Relaxed surfaces of VSc2C2 (P-3m1)

Miller indices refer to the conventional cell with roughly a = 3.1 Å, c = 7.8 Å. A slab's termination, or an adsorbate's site, needn't be the most stable one. Unless it was free, the lattice is the bulk crystal's, which may come from another functional.

A (0001) slab (4 C, 4 Sc and 2 V atoms), relaxed in r2SCAN:
10
Lattice="3.1385 0 0 -1.5693 2.7181 0 0 0 27.5645" pbc="T T F"
Sc 1.569 0.906 7.475
C 0 1.812 8.685
V 0 0 9.866
C 1.569 0.906 11.024
Sc 0 1.812 12.267
Sc 1.569 0.906 15.298
C 0 1.812 16.541
V 0 0 17.698
C 1.569 0.906 18.88
Sc 0 1.812 20.09

A (10-13) slab (12 C, 12 Sc and 6 V atoms), relaxed in r2SCAN:
30
Lattice="3.1385 0 0 1.5693 11.3107 0 0 0 25.2858" pbc="T T F"
Sc 3.139 2.611 7.427
C 1.569 4.057 7.756
V 3.139 5.344 8.236
C 1.569 6.85 8.19
Sc 3.139 8.319 8.226
Sc 1.569 0.515 9.306
C 3.139 2.022 9.574
V 1.569 3.446 9.895
C 3.139 4.973 10.106
Sc 1.569 6.532 10.397
Sc 1.569 9.87 11.202
C 1.569 0.076 11.465
V 3.139 1.538 11.667
C 1.569 2.975 11.935
Sc 3.139 4.496 12.229
Sc 3.139 7.881 13.056
C 1.569 9.403 13.351
V 3.139 10.839 13.618
C 3.139 0.991 13.821
Sc 1.569 2.508 14.084
Sc 1.569 5.846 14.889
C 3.139 7.405 15.18
V 1.569 8.932 15.391
C 3.139 10.356 15.712
Sc 3.139 0.552 15.98
V 3.139 7.033 17.049
Sc 3.139 4.059 17.06
C 1.569 5.528 17.096
C 1.569 8.321 17.53
Sc 3.139 9.767 17.859

A (10-12) slab (12 C, 12 Sc and 6 V atoms), relaxed in r2SCAN:
30
Lattice="3.1385 0 0 0 9.5391 0 0 0 26.2954" pbc="T T F"
Sc 1.569 1.342 7.318
Sc 1.569 5.119 7.605
C 0 9.444 7.574
C 0 6.626 7.676
V 1.569 7.971 7.906
Sc 0 0.026 9.807
Sc 0 3.446 9.827
C 1.569 4.993 9.839
C 1.569 7.98 9.806
V 0 6.438 9.879
V 1.569 4.921 11.945
C 0 6.378 11.954
Sc 1.569 7.929 11.992
C 0 3.462 12.059
Sc 1.569 1.949 12.151
Sc 0 6.286 14.145
C 1.569 4.774 14.236
Sc 0 0.306 14.304
C 1.569 1.858 14.341
V 0 3.314 14.351
V 1.569 1.797 16.416
C 0 0.256 16.49
C 0 3.243 16.456
Sc 1.569 4.789 16.468
Sc 1.569 8.209 16.488
V 0 0.264 18.389
C 1.569 1.609 18.619
Sc 0 3.117 18.691
C 1.569 8.33 18.722
Sc 0 6.894 18.977

A (01-14) slab (14 C, 14 Sc and 7 V atoms), relaxed in r2SCAN:
35
Lattice="3.1385 0 0 0 13.4033 0 0 0 30.4715" pbc="T T F"
Sc 1.569 1.83 7.687
Sc 0 4.463 8.831
C 0 2.225 9.022
C 1.569 4.533 10.415
V 1.569 2.617 10.472
Sc 1.569 6.699 10.525
C 0 2.37 11.766
V 0 4.558 11.954
C 0 6.656 12.065
Sc 0 8.821 12.272
Sc 1.569 2.186 13.272
C 1.569 4.478 13.395
V 1.569 6.612 13.555
C 1.569 8.828 13.765
Sc 1.569 11.03 13.928
Sc 0 4.422 14.897
C 0 6.635 15.046
V 0 8.819 15.236
C 0 11.003 15.425
Sc 0 13.216 15.575
Sc 1.569 6.608 16.544
C 1.569 8.81 16.707
V 1.569 11.026 16.916
C 1.569 13.16 17.076
Sc 1.569 2.049 17.199
Sc 0 8.817 18.2
C 0 10.982 18.407
V 0 13.08 18.517
C 0 1.865 18.705
Sc 1.569 10.939 19.946
V 1.569 1.618 20
C 1.569 13.106 20.057
C 0 2.01 21.45
Sc 0 13.175 21.64
Sc 1.569 2.405 22.784
